Relaxed point defects in C9Yb4Ta6 (P2/m)

Each is one defect in a periodic cell, named by the atoms that it adds and removes. Nearby atoms may have rearranged, and its site needn't be the most stable one. Unless it was free, the lattice is the bulk crystal's, which may come from another functional.

One interstitial He atom (C72HeTa48Yb32, net moment 0.3 μB), relaxed in r2SCAN with the lattice free:
153
Lattice="-11.1682 -0.0001 0.007 16.7523 -6.456 -0.0104 -3.7378 -0.0008 27.4514" pbc="T T T"
C 0.053 -3.232 0.01
C -11.116 -0.015 0.016
He 2.784 -1.627 0.055
Yb 12.062 -4.857 1.544
Yb 6.478 -4.845 1.547
Yb -4.709 -1.623 1.539
Yb -1.832 -3.235 1.608
Yb 0.86 -1.623 1.616
Yb -1.833 -0.012 1.608
Yb 9.336 -6.428 1.653
Yb 3.751 -3.274 1.656
C 4.642 -4.86 3.102
C 10.226 -4.843 3.099
C 1.853 -3.239 3.108
C 7.436 -3.234 3.097
C -6.535 -1.623 3.104
C -0.957 -1.623 3.106
C -9.315 -0.007 3.115
C -3.732 -0.012 3.104
Ta 2.774 -4.859 4.299
Ta 8.358 -4.843 4.295
Ta -0.01 -3.244 4.318
Ta 5.585 -3.235 4.307
Ta -2.812 -1.624 4.289
Ta 2.773 -1.623 4.292
Ta -11.178 -0.002 4.326
Ta -5.583 -0.011 4.315
C 0.917 -4.851 5.61
C 6.501 -4.851 5.606
C -1.873 -3.236 5.618
C 3.711 -3.238 5.617
C -4.671 -1.623 5.614
C 0.919 -1.623 5.615
C -7.457 -0.008 5.624
C -1.873 -0.01 5.617
Ta 10.227 -4.855 6.871
Ta 4.643 -4.847 6.875
Ta 1.847 -3.236 6.872
Ta 7.433 -3.236 6.865
Ta -6.53 -1.623 6.875
Ta -0.945 -1.623 6.871
Ta -9.32 -0.009 6.88
Ta -3.733 -0.01 6.874
C 2.781 -4.851 8.133
C 8.365 -4.85 8.129
C -0.015 -3.237 8.128
C 5.569 -3.237 8.125
C -2.803 -1.623 8.137
C 2.781 -1.623 8.133
C -11.183 -0.009 8.135
C -5.6 -0.009 8.132
Ta 6.506 -4.849 9.448
Ta -1.883 -3.237 9.436
Ta 3.7 -3.237 9.433
Ta -7.468 -0.009 9.442
Ta -1.882 -0.008 9.439
Ta 0.922 -4.852 9.452
Ta -4.665 -1.623 9.451
Ta 0.922 -1.623 9.45
C 4.644 -4.852 10.641
C 10.228 -4.851 10.638
C -3.74 -3.238 10.637
C 1.844 -3.237 10.635
C -6.525 -1.622 10.647
C -0.94 -1.623 10.645
C -9.323 -0.009 10.641
C -3.739 -0.008 10.637
Yb -0.05 -3.236 12.128
Yb 5.538 -3.235 12.122
Yb -11.216 -0.008 12.136
Yb -5.631 -0.011 12.131
Yb 2.806 -4.851 12.187
Yb 8.389 -4.852 12.182
Yb -8.363 -1.623 12.194
Yb -2.78 -1.622 12.188
C -1.875 -3.239 13.728
C 3.717 -3.237 13.724
C -7.458 -0.013 13.731
C -1.876 -0.01 13.729
Yb 4.616 -4.853 15.265
Yb 10.199 -4.85 15.261
Yb -3.703 -3.237 15.33
Yb 1.883 -3.236 15.324
Yb -6.551 -1.623 15.27
Yb -0.97 -1.624 15.266
Yb -9.286 -0.01 15.333
Yb -3.701 -0.01 15.33
C 2.776 -4.852 16.809
C 8.36 -4.852 16.806
C -0.008 -3.238 16.819
C 5.576 -3.238 16.817
C -8.391 -1.624 16.815
C -2.807 -1.624 16.813
C -11.177 -0.01 16.827
C -5.592 -0.01 16.823
Ta 0.914 -4.853 18
Ta 6.498 -4.85 17.997
Ta -1.865 -3.237 18.019
Ta 3.717 -3.237 18.015
Ta -4.667 -1.624 18.01
Ta 0.915 -1.624 18.002
Ta -13.032 -0.01 18.026
Ta -7.449 -0.01 18.023
C -0.945 -4.853 19.321
C 4.639 -4.851 19.317
C -3.732 -3.238 19.329
C 1.851 -3.239 19.325
C -6.529 -1.624 19.324
C -0.945 -1.624 19.32
C -9.317 -0.009 19.333
C -3.732 -0.01 19.329
Ta 2.777 -4.857 20.576
Ta 8.362 -4.849 20.573
Ta -0.012 -3.239 20.58
Ta 5.571 -3.237 20.582
Ta -8.387 -1.624 20.59
Ta -2.802 -1.625 20.586
Ta -11.179 -0.011 20.588
Ta -5.598 -0.012 20.59
C 0.92 -4.853 21.844
C 6.503 -4.852 21.841
C -1.875 -3.239 21.836
C 3.709 -3.237 21.836
C -4.66 -1.624 21.846
C 0.918 -1.624 21.838
C -13.043 -0.009 21.844
C -7.459 -0.012 21.843
Ta -3.748 -3.236 23.146
Ta 1.846 -3.246 23.134
Ta -9.321 -0.002 23.142
Ta -3.749 -0.013 23.146
Ta -0.937 -4.86 23.154
Ta 4.647 -4.844 23.15
Ta -6.521 -1.623 23.171
Ta -0.936 -1.624 23.159
C 8.363 -4.86 24.344
C 2.78 -4.844 24.348
C -0.016 -3.24 24.345
C -5.601 -3.236 24.357
C -8.376 -1.624 24.356
C -2.796 -1.624 24.356
C -11.185 -0.008 24.352
C -5.6 -0.013 24.357
Yb 3.67 -6.433 25.794
Yb -1.913 -3.274 25.797
Yb 3.666 -3.236 25.846
Yb -10.194 -1.623 25.845
Yb 0.941 -4.859 25.903
Yb 6.528 -4.846 25.9
Yb -4.622 -1.625 25.921
Yb -7.499 -0.011 25.853
C 1.783 -3.233 27.443
C -9.383 -0.013 27.451
